Relaxed structures from a DFT study of interstitial H near the interface of nitrided SiO2 on the polar faces of 4H-SiC

They can include metastable forms and reference structures, such as a clean host or a free molecule. Learned potentials proposed many of the starting structures, and made any amorphous part.

A periodic cell (C83H4N13O62Si122, charge -1), relaxed in r2SCAN:
284
Lattice="11.0972 0 0 -0.4268 11.089 0 -0.4669 -0.38 26.8402" pbc="T T T"
C 7.982 0.705 0.561
C 2.037 2.06 0.71
C 3.298 7.28 0.726
C 0.185 7.946 0.688
C 10.13 2.937 0.811
N 5.009 1.382 0.94
C 1.209 5.064 0.879
C 6.323 6.571 0.913
N 8.367 8.797 0.909
N 5.405 9.562 0.897
N 2.453 10.248 0.949
N 10.544 10.971 0.913
N 7.097 3.618 1.011
N 4.195 4.301 0.978
N 9.235 5.826 1.02
Si 9.728 1.136 1.319
Si 5.063 7.815 1.319
Si 1.997 8.543 1.325
Si 10.032 9.286 1.311
Si 7.096 10.005 1.269
Si 1.581 0.324 1.367
Si 6.681 1.923 1.368
Si 3.77 2.606 1.365
Si 0.766 3.335 1.426
Si 8.768 4.142 1.439
Si 5.858 4.855 1.421
Si 2.946 5.518 1.44
Si 7.985 7.07 1.409
Si 4.147 10.752 1.377
Si -0.178 6.251 1.473
C 9.681 1.137 3.227
C 1.986 8.503 3.236
C 10.124 9.246 3.228
C 7.125 10.033 3.206
C 1.579 0.384 3.26
C 6.708 1.86 3.262
C 3.712 2.599 3.268
C 0.747 3.337 3.3
C 8.833 4.093 3.314
C 5.85 4.828 3.32
C 2.881 5.568 3.312
C -0.12 6.294 3.329
C 7.998 7.07 3.311
C 4.969 7.801 3.253
C 4.137 10.742 3.268
Si 6.274 0.144 3.888
Si 3.288 0.88 3.896
Si 0.299 1.61 3.888
Si 8.405 2.36 3.896
Si 5.427 3.103 3.905
Si 2.455 3.836 3.918
Si 10.546 4.567 3.926
Si 7.552 5.341 3.925
Si 4.587 6.075 3.916
Si 1.59 6.791 3.911
Si 9.689 7.544 3.92
Si 6.694 8.296 3.873
Si 3.702 9.015 3.884
Si 0.72 9.742 3.876
Si 8.833 10.489 3.855
C 6.274 0.141 5.796
C 3.289 0.881 5.797
C 0.3 1.612 5.786
C 8.412 2.355 5.795
C 5.431 3.096 5.803
C 2.447 3.839 5.808
C 10.551 4.574 5.812
C 7.559 5.329 5.816
C 4.579 6.068 5.811
C 1.589 6.797 5.809
C 9.695 7.544 5.812
C 6.696 8.288 5.79
C 3.703 9.016 5.797
C 0.727 9.743 5.782
C 8.836 10.485 5.768
Si 1.582 0.376 6.4
Si 9.69 1.115 6.397
Si 6.706 1.864 6.42
Si 3.728 2.606 6.415
Si 0.736 3.34 6.41
Si 8.834 4.09 6.409
Si 5.853 4.829 6.423
Si 2.877 5.569 6.418
Si -0.125 6.31 6.416
Si 7.981 7.055 6.421
Si 4.992 7.791 6.421
Si 2.006 8.52 6.428
Si 10.119 9.263 6.416
Si 7.128 10.002 6.411
Si 4.139 10.736 6.419
C 1.585 0.371 8.286
C 9.692 1.11 8.282
C 6.709 1.867 8.316
C 3.734 2.609 8.299
C 0.737 3.341 8.298
C 8.83 4.093 8.288
C 5.851 4.826 8.319
C 2.878 5.567 8.303
C -0.13 6.313 8.298
C 7.984 7.05 8.322
C 4.994 7.783 8.32
C 2.005 8.516 8.332
C 10.121 9.267 8.316
C 7.129 10 8.312
C 4.141 10.734 8.321
Si -0.115 -0.1 8.938
Si 7.989 0.634 8.938
Si 5 1.373 8.942
Si 2.036 2.085 8.891
Si 10.095 2.843 8.872
Si 7.134 3.598 8.939
Si 4.147 4.333 8.95
Si 1.166 5.1 8.895
Si 9.27 5.81 8.936
Si 6.274 6.552 8.947
Si 8.414 8.777 8.944
Si 5.423 9.501 8.949
Si 3.29 7.285 8.959
Si 0.293 8.027 8.956
Si 2.431 10.241 8.956
C 10.089 2.84 10.726
C -0.107 -0.091 10.847
C 7.992 0.638 10.84
C 4.996 1.372 10.841
C 2.047 2.074 10.756
C 7.142 3.602 10.838
C 1.168 5.111 10.76
C 9.275 5.805 10.843
C 6.279 6.55 10.848
C 8.419 8.784 10.842
C 4.151 4.334 10.862
C 3.283 7.276 10.87
C 0.282 8.023 10.869
C 5.419 9.489 10.854
C 2.426 10.235 10.871
Si 0.735 3.339 11.159
Si 9.712 1.149 11.444
Si 6.704 1.878 11.446
Si 8.869 4.069 11.445
Si 7.994 7.052 11.444
Si 1.592 0.4 11.504
Si 3.708 2.606 11.464
Si 5.869 4.827 11.483
Si 2.848 5.545 11.492
Si -0.118 6.281 11.493
Si 4.99 7.756 11.497
Si 1.988 8.501 11.49
Si 10.122 9.286 11.483
Si 7.125 10.003 11.46
Si 4.145 10.731 11.463
C 0.738 3.333 12.886
C 9.73 1.175 13.348
C 6.69 1.887 13.317
C 8.004 7.063 13.312
C 3.693 2.616 13.375
C 8.906 4.054 13.369
C 5.909 4.835 13.402
C 2.829 5.507 13.43
C 4.974 7.726 13.423
C 1.974 8.492 13.376
C 10.118 9.319 13.397
C 7.118 10.011 13.35
C 4.143 10.716 13.354
C 1.595 0.421 13.496
C -0.123 6.258 13.451
Si 6.263 0.161 13.948
Si 0.363 1.843 13.909
Si 8.41 2.363 13.937
Si 2.218 3.741 13.897
Si -0.369 4.388 13.911
Si 7.667 5.336 13.934
Si 3.691 8.989 13.931
Si 3.337 0.89 14
Si 5.428 3.13 13.993
Si 9.683 7.589 13.966
Si 6.704 8.267 13.98
Si 8.81 10.558 13.959
Si 4.554 5.965 14.06
Si 1.574 6.74 14.081
Si 0.726 9.749 14.076
C 0.742 3.306 15.207
H 6.715 8.261 15.462
O 3.636 0.964 15.624
O 8.389 2.195 15.579
O 7.958 5.46 15.55
O 3.501 8.952 15.556
O 8.559 10.744 15.598
N 6.308 0.404 15.693
O 4.541 5.672 15.701
N 9.516 7.788 15.679
N 5.381 3.098 15.755
N 0.753 9.437 15.826
N 1.646 6.804 15.857
Si 7.925 0.758 16.21
Si 5.057 1.453 16.281
H 0.729 3.281 16.297
Si 2.151 8.444 16.297
Si 8.99 6.335 16.441
Si 5.007 4.488 16.735
O 10.362 5.457 16.709
Si -0.603 8.784 16.706
Si 0.63 6.259 17.168
O 6.109 5.184 17.711
O 8.205 6.798 17.746
O 0.054 7.687 17.722
O 7.912 0.881 17.79
O 3.916 3.905 17.828
O 2.626 8.422 17.82
O 9.792 9.698 17.839
O 4.882 1.472 17.888
Si 6.859 6.364 18.52
O 1.214 5.659 18.577
Si 3.994 2.552 18.734
O 5.939 7.688 18.699
O 0.262 0.665 18.881
O 2.505 1.986 18.992
Si 10.01 10.461 19.245
Si 7.618 0.384 19.295
O 2.062 10.418 19.349
O 6.006 10.358 19.317
Si 2.474 8.855 19.355
Si 1.717 0.732 19.6
Si 5.533 8.853 19.756
O 8.557 10.797 19.786
O 7.427 5.813 19.918
O 10.15 6.15 19.968
Si 0.685 6.372 19.984
O 3.943 8.787 20.018
O 1.426 7.839 20.066
O 7.432 1.725 20.171
O 4.706 2.721 20.156
O -0.38 9.793 20.581
Si 8.822 5.531 20.695
O 8.857 3.909 20.9
O 6.26 8.485 21.142
O 1.443 0.821 21.206
Si 7.88 2.708 21.395
O 1.142 5.687 21.372
Si 5.08 2.464 21.703
Si 0.212 10.641 21.864
O 6.463 3.285 21.972
O 5.442 0.936 22.128
O 8.731 6.267 22.111
O 7.552 10.528 22.145
O 8.677 1.879 22.538
Si 6.662 9.236 22.503
O 3.763 2.817 22.552
O 10.517 0.038 22.779
O 1.246 9.851 22.831
Si 8.969 0.357 23.025
Si 1.249 5.73 22.985
O 6.339 5.933 23.128
Si 7.771 6.668 23.333
O 5.357 9.73 23.313
O 1.663 4.225 23.385
O 7.546 8.26 23.389
Si 5.294 0.159 23.55
O 2.374 6.781 23.473
Si 3.046 3.526 23.811
O -0.109 6.122 23.75
O 3.735 0.138 23.883
O 4.107 4.647 24.219
Si 2.06 10.264 24.188
Si 5.353 5.657 24.4
O 8.62 0 24.58
O 8.568 6.417 24.704
O 4.669 7.125 24.703
O 6.142 0.843 24.768
Si 3.077 7.39 24.799
O 2.644 8.943 24.893
O 2.603 2.502 24.989
Si 10.069 6.022 25.084
O 1.54 0.064 25.153
O -0.074 2.09 25.218
O 8.268 2.345 25.359
Si 7.595 0.853 25.53
O 9.997 4.437 25.463
O 6.31 5.029 25.494
Si 1.42 1.607 25.672
Si 9.731 2.885 25.831
O 2.561 6.638 26.147
O -0.378 7.139 26.112
H 6.214 5.588 26.358
H 0.791 4.697 26.63

A periodic cell (C83H4N13O62Si122, net moment 1 μB), relaxed in r2SCAN:
284
Lattice="11.0972 0 0 -0.4268 11.089 0 -0.4669 -0.38 26.8402" pbc="T T T"
C 7.974 0.703 0.555
C 2.024 2.057 0.708
C 3.27 7.285 0.722
C 0.17 7.947 0.682
C 10.123 2.935 0.805
N 4.997 1.382 0.931
C 1.202 5.061 0.869
N 8.361 8.796 0.893
N 5.388 9.572 0.885
N 2.437 10.249 0.945
N 10.534 10.972 0.906
N 7.093 3.603 0.999
N 4.186 4.296 0.959
N 9.22 5.823 0.992
C 6.298 6.588 0.99
Si 9.719 1.134 1.32
Si 5.001 7.869 1.324
Si 1.975 8.55 1.331
Si 10.029 9.294 1.309
Si 7.087 10.012 1.266
Si 1.568 0.326 1.369
Si 6.671 1.907 1.366
Si 3.754 2.598 1.361
Si 0.759 3.331 1.427
Si 8.764 4.128 1.444
Si 5.843 4.806 1.401
Si 2.934 5.516 1.438
Si 8.024 7.09 1.411
Si 4.126 10.764 1.374
Si -0.179 6.248 1.464
C 9.671 1.136 3.222
C 4.96 7.797 3.241
C 1.971 8.503 3.232
C 10.111 9.245 3.219
C 7.115 10.033 3.195
C 1.567 0.384 3.256
C 6.698 1.857 3.254
C 3.702 2.6 3.259
C 0.737 3.336 3.295
C 8.824 4.092 3.307
C 5.843 4.833 3.296
C 2.87 5.566 3.303
C -0.134 6.291 3.316
C 7.977 7.066 3.295
C 4.125 10.742 3.26
Si 6.262 0.144 3.888
Si 3.276 0.88 3.897
Si 0.289 1.609 3.89
Si 8.395 2.356 3.897
Si 5.416 3.099 3.899
Si 2.444 3.833 3.918
Si 10.538 4.564 3.926
Si 7.542 5.334 3.923
Si 4.573 6.069 3.912
Si 1.578 6.79 3.91
Si 9.681 7.544 3.916
Si 6.683 8.302 3.873
Si 3.685 9.019 3.884
Si 0.707 9.744 3.88
Si 8.823 10.491 3.855
C 6.265 0.141 5.789
C 3.28 0.88 5.792
C 0.29 1.612 5.782
C 8.403 2.355 5.789
C 5.423 3.098 5.792
C 2.438 3.838 5.802
C 10.541 4.574 5.806
C 7.548 5.328 5.806
C 4.571 6.067 5.8
C 1.577 6.795 5.801
C 9.681 7.542 5.801
C 6.686 8.287 5.78
C 3.694 9.013 5.788
C 0.716 9.742 5.778
C 8.825 10.484 5.761
Si 1.572 0.376 6.402
Si 9.68 1.114 6.398
Si 6.697 1.864 6.419
Si 3.719 2.606 6.414
Si 0.727 3.339 6.412
Si 8.824 4.089 6.409
Si 5.843 4.828 6.424
Si 2.867 5.567 6.418
Si -0.136 6.308 6.415
Si 7.97 7.054 6.422
Si 4.983 7.789 6.421
Si 1.995 8.518 6.428
Si 10.108 9.263 6.416
Si 7.119 10.003 6.412
Si 4.13 10.736 6.419
C 1.577 0.37 8.283
C 9.683 1.109 8.278
C 6.7 1.867 8.31
C 3.726 2.609 8.294
C 0.729 3.341 8.293
C 8.821 4.093 8.283
C 5.842 4.826 8.314
C 2.87 5.567 8.298
C -0.14 6.313 8.293
C 7.975 7.049 8.316
C 4.985 7.782 8.314
C 1.997 8.516 8.326
C 10.112 9.265 8.311
C 7.12 9.999 8.307
C 4.132 10.733 8.316
Si -0.123 -0.1 8.938
Si 7.98 0.634 8.938
Si 4.991 1.372 8.943
Si 2.028 2.084 8.891
Si 10.087 2.843 8.872
Si 7.125 3.598 8.939
Si 1.157 5.099 8.895
Si 9.261 5.809 8.937
Si 6.266 6.551 8.947
Si 8.406 8.777 8.944
Si 5.414 9.5 8.95
Si 4.138 4.332 8.95
Si 3.281 7.284 8.959
Si 0.285 8.026 8.956
Si 2.423 10.241 8.957
C 10.082 2.84 10.723
C -0.114 -0.092 10.845
C 7.984 0.638 10.837
C 4.989 1.372 10.838
C 2.04 2.074 10.753
C 7.135 3.602 10.835
C 1.161 5.111 10.757
C 9.268 5.805 10.841
C 6.272 6.549 10.845
C 8.411 8.783 10.84
C 4.143 4.333 10.86
C 3.276 7.275 10.867
C 0.275 8.023 10.866
C 5.411 9.489 10.851
C 2.419 10.235 10.869
Si 0.728 3.339 11.159
Si 9.705 1.148 11.444
Si 6.697 1.877 11.447
Si 8.862 4.068 11.445
Si 7.987 7.052 11.445
Si 1.585 0.4 11.505
Si 3.701 2.606 11.466
Si 5.862 4.827 11.484
Si 2.841 5.545 11.493
Si -0.124 6.281 11.495
Si 4.983 7.756 11.498
Si 1.982 8.501 11.491
Si 10.115 9.286 11.483
Si 7.117 10.003 11.461
Si 4.137 10.731 11.465
C 0.732 3.333 12.885
C 9.723 1.175 13.346
C 6.683 1.887 13.317
C 7.998 7.063 13.312
C 7.111 10.012 13.349
C 3.687 2.616 13.376
C 8.9 4.054 13.367
C 5.904 4.836 13.401
C 2.824 5.507 13.43
C 4.968 7.726 13.421
C 1.969 8.492 13.376
C 10.113 9.318 13.396
C 4.137 10.717 13.354
C 1.59 0.421 13.496
C -0.128 6.258 13.451
Si 0.357 1.843 13.909
Si 8.404 2.362 13.937
Si 2.212 3.741 13.897
Si -0.375 4.388 13.911
Si 7.663 5.335 13.935
Si 3.686 8.989 13.931
Si 6.256 0.162 13.95
Si 3.331 0.891 14.005
Si 5.422 3.13 13.994
Si 9.678 7.589 13.966
Si 6.698 8.267 13.98
Si 8.804 10.558 13.958
Si 4.549 5.966 14.06
Si 1.57 6.74 14.084
Si 0.72 9.75 14.077
C 0.735 3.305 15.206
H 6.709 8.26 15.462
O 3.633 0.967 15.63
O 8.385 2.194 15.579
O 7.96 5.458 15.55
O 3.498 8.954 15.556
O 8.554 10.742 15.596
N 6.303 0.406 15.696
O 4.541 5.676 15.702
N 9.515 7.785 15.681
N 5.375 3.1 15.757
N 0.749 9.438 15.827
N 1.646 6.807 15.861
Si 7.921 0.756 16.208
Si 5.054 1.457 16.288
H 0.721 3.279 16.295
Si 2.148 8.448 16.299
Si 8.996 6.329 16.441
Si 5.006 4.492 16.734
O 10.368 5.454 16.713
Si -0.605 8.782 16.709
Si 0.631 6.261 17.172
O 6.114 5.182 17.71
O 0.053 7.688 17.728
O 7.913 0.873 17.79
O 3.918 3.916 17.836
O 8.221 6.785 17.755
O 2.623 8.434 17.824
O 9.787 9.698 17.842
O 4.889 1.486 17.9
Si 6.871 6.354 18.52
O 1.214 5.662 18.586
Si 4.004 2.568 18.747
O 5.961 7.681 18.713
O 0.287 0.657 18.877
O 2.52 1.995 19.017
Si 10.023 10.463 19.242
Si 7.631 0.383 19.296
O 6.028 10.348 19.344
Si 2.49 8.859 19.362
O 2.09 10.424 19.38
Si 1.733 0.735 19.61
O 9.005 -0.268 19.797
Si 5.549 8.843 19.766
O 7.438 5.795 19.92
O 10.164 6.17 20.009
Si 0.702 6.38 19.992
O 3.959 8.776 20.023
O 1.443 7.843 20.079
O 7.438 1.727 20.172
O 4.707 2.757 20.177
O -0.372 9.789 20.581
Si 8.834 5.521 20.692
O 8.901 3.902 20.894
O 1.442 0.825 21.216
O 6.262 8.465 21.165
Si 7.914 2.706 21.382
O 1.169 5.689 21.384
Si 5.116 2.514 21.713
Si 0.219 10.635 21.86
O 6.513 3.312 21.97
O 5.446 0.977 22.137
O 8.693 6.236 22.125
O 7.571 10.512 22.154
O 8.7 1.871 22.533
Si 6.662 9.237 22.512
O 3.853 2.933 22.618
O 10.531 0.018 22.796
O 1.257 9.842 22.827
Si 8.986 0.352 23.024
Si 1.278 5.751 22.99
O 6.329 5.899 23.276
Si 7.758 6.663 23.34
O 5.36 9.751 23.316
O 1.714 4.268 23.441
O 7.526 8.247 23.419
Si 5.292 0.182 23.544
O 2.412 6.799 23.482
O -0.097 6.141 23.746
O 3.731 0.161 23.869
Si 3.082 3.551 23.885
Si 2.063 10.277 24.176
O 4.125 4.634 24.459
Si 5.339 5.676 24.541
O 8.622 0.014 24.583
O 8.541 6.348 24.725
O 6.135 0.86 24.773
O 4.669 7.141 24.83
Si 3.066 7.418 24.823
O 2.664 8.972 24.901
O 2.605 2.486 25.005
Si 10.087 6.015 25.077
O 1.536 0.058 25.151
O -0.077 2.083 25.21
O 8.257 2.364 25.358
Si 7.589 0.861 25.523
O 10.002 4.432 25.456
Si 1.414 1.596 25.672
O 6.281 5.039 25.69
H 7.215 5.29 25.657
Si 9.735 2.874 25.826
O -0.404 7.149 26.104
O 2.502 6.665 26.15
H 0.79 4.687 26.62

A periodic cell (C83H4N13O62Si122, net moment 1 μB), relaxed in r2SCAN:
284
Lattice="11.0972 0 0 -0.4268 11.089 0 -0.4669 -0.38 26.8402" pbc="T T T"
C 7.972 0.693 0.544
C 2.023 2.053 0.711
C 3.274 7.289 0.698
C 0.203 7.939 0.699
C 10.158 2.905 0.783
C 1.227 5.06 0.848
C 6.322 6.508 0.757
N 4.979 1.353 0.916
N 6.998 3.589 0.889
N 8.362 8.794 0.888
N 5.395 9.559 0.865
N 2.437 10.241 0.94
N 10.538 10.962 0.897
N 4.166 4.286 0.973
N 9.253 5.888 0.977
Si 9.725 1.125 1.306
Si 5.012 7.852 1.278
Si 1.978 8.544 1.336
Si 10.043 9.281 1.301
Si 7.093 10.003 1.261
Si 1.567 0.321 1.36
Si 6.642 1.832 1.356
Si 3.738 2.58 1.361
Si 0.762 3.349 1.431
Si 2.926 5.521 1.43
Si 8.032 7.092 1.399
Si 4.117 10.74 1.362
Si 9.068 4.223 1.536
Si 5.775 4.811 1.463
Si -0.152 6.219 1.49
C 1.572 0.375 3.249
C 9.678 1.135 3.211
C 6.706 1.867 3.225
C 4.989 7.77 3.196
C 1.99 8.498 3.232
C 10.116 9.242 3.212
C 7.121 10.03 3.187
C 4.135 10.731 3.249
C 3.71 2.588 3.256
C 0.753 3.327 3.296
C 8.812 4.089 3.336
C 5.854 4.819 3.301
C 2.875 5.564 3.298
C -0.118 6.309 3.337
C 7.973 7.057 3.275
Si 8.833 10.488 3.845
Si 6.269 0.139 3.872
Si 3.278 0.867 3.89
Si 0.3 1.605 3.885
Si 8.402 2.352 3.887
Si 5.419 3.085 3.899
Si 2.45 3.825 3.916
Si 10.556 4.57 3.891
Si 7.549 5.333 3.926
Si 4.574 6.064 3.905
Si 1.586 6.793 3.917
Si 9.688 7.543 3.91
Si 6.694 8.298 3.86
Si 3.704 9.004 3.864
Si 0.715 9.736 3.873
C 6.273 0.142 5.774
C 3.286 0.872 5.785
C 0.297 1.606 5.777
C 8.409 2.349 5.779
C 5.43 3.092 5.785
C 2.448 3.833 5.798
C 10.552 4.569 5.793
C 7.554 5.327 5.803
C 4.58 6.061 5.79
C 1.589 6.791 5.804
C 9.683 7.537 5.796
C 6.691 8.284 5.769
C 3.709 9.003 5.772
C 0.724 9.735 5.773
C 8.833 10.48 5.753
Si 1.577 0.37 6.396
Si 9.688 1.109 6.392
Si 6.706 1.861 6.414
Si 3.724 2.599 6.41
Si 0.732 3.337 6.404
Si 8.838 4.086 6.398
Si 5.851 4.823 6.42
Si 2.874 5.562 6.416
Si -0.13 6.3 6.407
Si 7.976 7.051 6.419
Si 4.992 7.784 6.415
Si 2.005 8.513 6.422
Si 10.114 9.257 6.409
Si 7.126 10 6.401
Si 4.138 10.73 6.408
C 1.583 0.366 8.279
C 9.688 1.105 8.273
C 6.705 1.863 8.304
C 3.732 2.603 8.29
C 0.735 3.337 8.289
C 8.827 4.089 8.275
C 5.846 4.821 8.309
C 2.877 5.562 8.296
C -0.134 6.31 8.287
C 7.978 7.046 8.312
C 4.991 7.778 8.309
C 2.004 8.513 8.321
C 10.117 9.261 8.305
C 7.124 9.996 8.298
C 4.138 10.728 8.308
Si -0.118 -0.104 8.934
Si 7.985 0.63 8.933
Si 4.996 1.367 8.938
Si 2.032 2.08 8.887
Si 10.092 2.839 8.866
Si 7.131 3.594 8.933
Si 4.143 4.327 8.948
Si 1.162 5.096 8.89
Si 9.267 5.806 8.931
Si 6.27 6.547 8.944
Si 8.41 8.774 8.939
Si 5.418 9.496 8.944
Si 3.286 7.28 8.956
Si 0.29 8.023 8.95
Si 2.428 10.237 8.953
C 10.085 2.838 10.718
C -0.11 -0.095 10.841
C 7.987 0.635 10.832
C 4.992 1.367 10.835
C 2.043 2.07 10.751
C 7.137 3.599 10.83
C 1.164 5.108 10.754
C 9.27 5.803 10.835
C 6.273 6.546 10.841
C 8.413 8.781 10.835
C 5.413 9.486 10.847
C 4.146 4.329 10.858
C 3.278 7.272 10.865
C 0.278 8.02 10.862
C 2.423 10.231 10.867
Si 0.731 3.336 11.156
Si 9.708 1.146 11.439
Si 6.699 1.874 11.444
Si 8.864 4.066 11.44
Si 7.988 7.049 11.44
Si 1.589 0.396 11.504
Si 3.703 2.601 11.465
Si 5.864 4.823 11.481
Si 2.843 5.542 11.492
Si -0.122 6.278 11.491
Si 4.985 7.753 11.495
Si 1.983 8.497 11.491
Si 10.117 9.283 11.479
Si 7.118 10.001 11.457
Si 4.139 10.728 11.465
C 0.733 3.33 12.882
C 9.724 1.173 13.34
C 6.683 1.886 13.314
C 7.997 7.06 13.306
C 7.11 10.011 13.346
C 3.688 2.612 13.376
C 8.9 4.053 13.363
C 5.903 4.834 13.397
C 2.824 5.505 13.433
C -0.129 6.255 13.448
C 4.968 7.725 13.419
C 1.967 8.488 13.378
C 10.112 9.315 13.391
C 4.136 10.714 13.358
C 1.591 0.419 13.499
Si 0.357 1.841 13.906
Si 8.405 2.361 13.931
Si 2.212 3.738 13.897
Si -0.375 4.385 13.907
Si 7.661 5.333 13.93
Si 3.683 8.986 13.935
Si 6.255 0.162 13.951
Si 3.333 0.89 14.012
Si 5.422 3.13 13.993
Si 9.675 7.586 13.963
Si 6.698 8.266 13.977
Si 8.804 10.556 13.951
Si 4.551 5.966 14.059
Si 1.566 6.734 14.088
Si 0.717 9.747 14.077
C 0.734 3.303 15.203
O 7.949 5.457 15.547
H 6.71 8.259 15.459
O 3.638 0.971 15.639
O 8.389 2.194 15.573
O 3.488 8.946 15.561
O 8.555 10.741 15.589
N 6.302 0.411 15.698
O 4.552 5.685 15.703
N 9.504 7.781 15.677
N 5.376 3.106 15.757
N 0.737 9.433 15.828
N 1.631 6.799 15.87
Si 7.924 0.757 16.201
Si 5.058 1.467 16.299
H 0.719 3.277 16.293
Si 2.135 8.441 16.301
Si 8.985 6.326 16.439
Si 5.012 4.499 16.736
O 10.356 5.45 16.711
Si -0.623 8.782 16.706
Si 0.61 6.262 17.185
O 6.123 5.174 17.72
O 0.029 7.691 17.733
O 7.92 0.871 17.782
O 3.915 3.935 17.836
O 8.223 6.777 17.763
O 2.597 8.42 17.829
O 9.756 9.695 17.834
O 4.907 1.519 17.916
Si 6.872 6.353 18.529
O 1.157 5.661 18.614
O 5.952 7.679 18.694
O 0.275 0.657 18.833
Si 3.995 2.592 18.753
O 2.511 1.994 18.966
Si 10.006 10.474 19.223
Si 7.62 0.386 19.284
O 6.024 10.345 19.331
Si 2.467 8.857 19.363
O 2.071 10.425 19.368
Si 1.72 0.743 19.568
Si 5.533 8.84 19.746
O 8.999 -0.245 19.802
O 7.428 5.815 19.942
Si 0.676 6.383 20.028
O 3.944 8.781 20.006
O 7.409 1.734 20.148
O 10.133 6.222 20.117
O 1.429 7.841 20.099
O 4.626 2.804 20.218
O -0.378 9.808 20.559
Si 8.799 5.525 20.754
O 8.919 3.896 20.87
O 6.23 8.448 21.145
O 1.421 0.864 21.172
Si 7.913 2.712 21.349
O 1.177 5.66 21.395
Si 5.121 2.607 21.739
Si 0.212 10.672 21.825
O 6.538 3.38 21.915
O 5.436 1.065 22.152
O 8.567 6.139 22.223
O 7.588 10.429 22.174
O 8.648 1.842 22.509
Si 6.602 9.202 22.508
O 3.968 3.101 22.743
O 10.526 0.045 22.767
O 1.263 9.901 22.791
Si 8.974 0.332 23.001
Si 1.279 5.78 23
O 5.302 9.8 23.253
O 2.344 6.911 23.448
Si 5.274 0.229 23.53
O 1.815 4.363 23.535
Si 7.724 6.607 23.497
O 7.333 8.161 23.459
O 6.388 5.702 23.667
O -0.108 6.12 23.746
O 3.714 0.225 23.869
Si 3.164 3.648 24.023
Si 2.031 10.354 24.154
O 8.642 0.021 24.575
O 4.585 7.31 24.712
O 6.141 0.857 24.774
O 4.187 4.665 24.76
Si 5.28 5.85 24.823
O 8.623 6.521 24.816
Si 2.983 7.519 24.794
O 2.574 9.057 24.924
O 1.495 0.123 25.117
O 2.631 2.526 25.058
Si 10.116 6.043 25.11
O -0.072 2.14 25.189
O 8.226 2.375 25.383
Si 7.6 0.84 25.516
O 9.961 4.454 25.461
Si 1.409 1.643 25.679
Si 9.728 2.895 25.817
O 2.515 6.701 26.12
O -0.298 7.138 26.127
O 6.101 5.785 26.213
H 0.821 4.696 26.6
H 6.618 3.299 26.711
